Relaxed structures from a DFT study of gaseous PtCp(OH); name: (cyclopentadienyl)(hydroxo)platinum

They can include metastable forms and fragments. An ion may have rearranged or come apart. Learned potentials proposed many of the starting structures.

The neutral form of PtCp(OH) (5 C, 6 H, 1 O and 1 Pt atoms, singlet), relaxed in ωB97X-D3(BJ):
13
pbc="F F F"
Pt -1.243 -0.158 0.508
C 0.853 0.745 -1.058
C 1.058 -0.586 -0.97
C 0.718 -0.995 0.432
C 0.666 0.184 1.243
C 0.379 1.211 0.286
H 0.924 1.374 -1.946
H 1.33 -1.274 -1.771
H 0.867 -2.005 0.818
H 0.721 0.264 2.328
H 0.211 2.26 0.536
O -3.113 -0.461 0.259
H -3.37 -0.561 -0.667

The cation of PtCp(OH) (5 C, 6 H, 1 O and 1 Pt atoms, charge +1, doublet), relaxed in ωB97X-D3(BJ):
13
pbc="F F F"
Pt -1.104 -0.155 0.191
C 0.691 0.754 -0.927
C 0.903 -0.624 -0.832
C 0.844 -0.98 0.586
C 0.736 0.211 1.357
C 0.499 1.264 0.431
H 0.595 1.339 -1.843
H 1.006 -1.328 -1.659
H 0.948 -1.992 0.984
H 0.703 0.281 2.445
H 0.286 2.304 0.686
O -2.875 -0.474 -0.263
H -3.232 -0.602 -1.154

The anion of PtCp(OH) (5 C, 6 H, 1 O and 1 Pt atoms, charge -1, doublet), relaxed in ωB97X-D3(BJ):
13
pbc="F F F"
Pt -1.588 0.317 0.008
C 0.912 -0.614 -1.066
C 1.395 -0.923 0.219
C 1.076 0.141 1.083
C 0.382 1.16 0.332
C 0.279 0.682 -1.028
H 0.961 -1.262 -1.946
H 1.845 -1.874 0.519
H 1.275 0.18 2.157
H 0.291 2.201 0.65
H 0.098 1.303 -1.909
O -3.471 -0.2 0.331
H -3.454 -1.111 0.65

The neutral form of PtCp (5 C, 5 H and 1 Pt atoms, doublet), relaxed in ωB97X-D3(BJ):
11
pbc="F F F"
Pt -1.213 -1.693 0.711
C -0.578 0.273 0.96
C 0.871 0.242 0.861
C 1.237 0.04 -0.469
C 0.083 -0.08 -1.243
C -1.083 0.068 -0.389
H -1.11 0.78 1.754
H 1.546 0.329 1.703
H 2.25 -0.075 -0.831
H 0.045 -0.285 -2.305
H -2.048 0.4 -0.751

The cation of PtCp (5 C, 5 H and 1 Pt atoms, charge +1, singlet), relaxed in ωB97X-D3(BJ):
11
pbc="F F F"
Pt -0.882 -1.655 0.239
C -0.587 0.324 0.951
C 0.915 0.333 0.867
C 1.247 -0.023 -0.38
C -0.032 -0.271 -1.131
C -1.123 0.294 -0.383
H -1.15 0.609 1.831
H 1.569 0.534 1.703
H 2.234 -0.178 -0.792
H -0.081 -0.538 -2.18
H -2.11 0.571 -0.725

The anion of PtCp (5 C, 5 H and 1 Pt atoms, charge -1, singlet), relaxed in ωB97X-D3(BJ):
11
pbc="F F F"
Pt -1.337 -1.705 0.794
C -0.543 0.264 0.952
C 0.885 0.26 0.865
C 1.237 0.044 -0.472
C 0.084 -0.067 -1.264
C -1.051 0.056 -0.409
H -1.1 0.736 1.755
H 1.565 0.385 1.699
H 2.255 -0.059 -0.838
H 0.051 -0.24 -2.333
H -2.045 0.325 -0.749
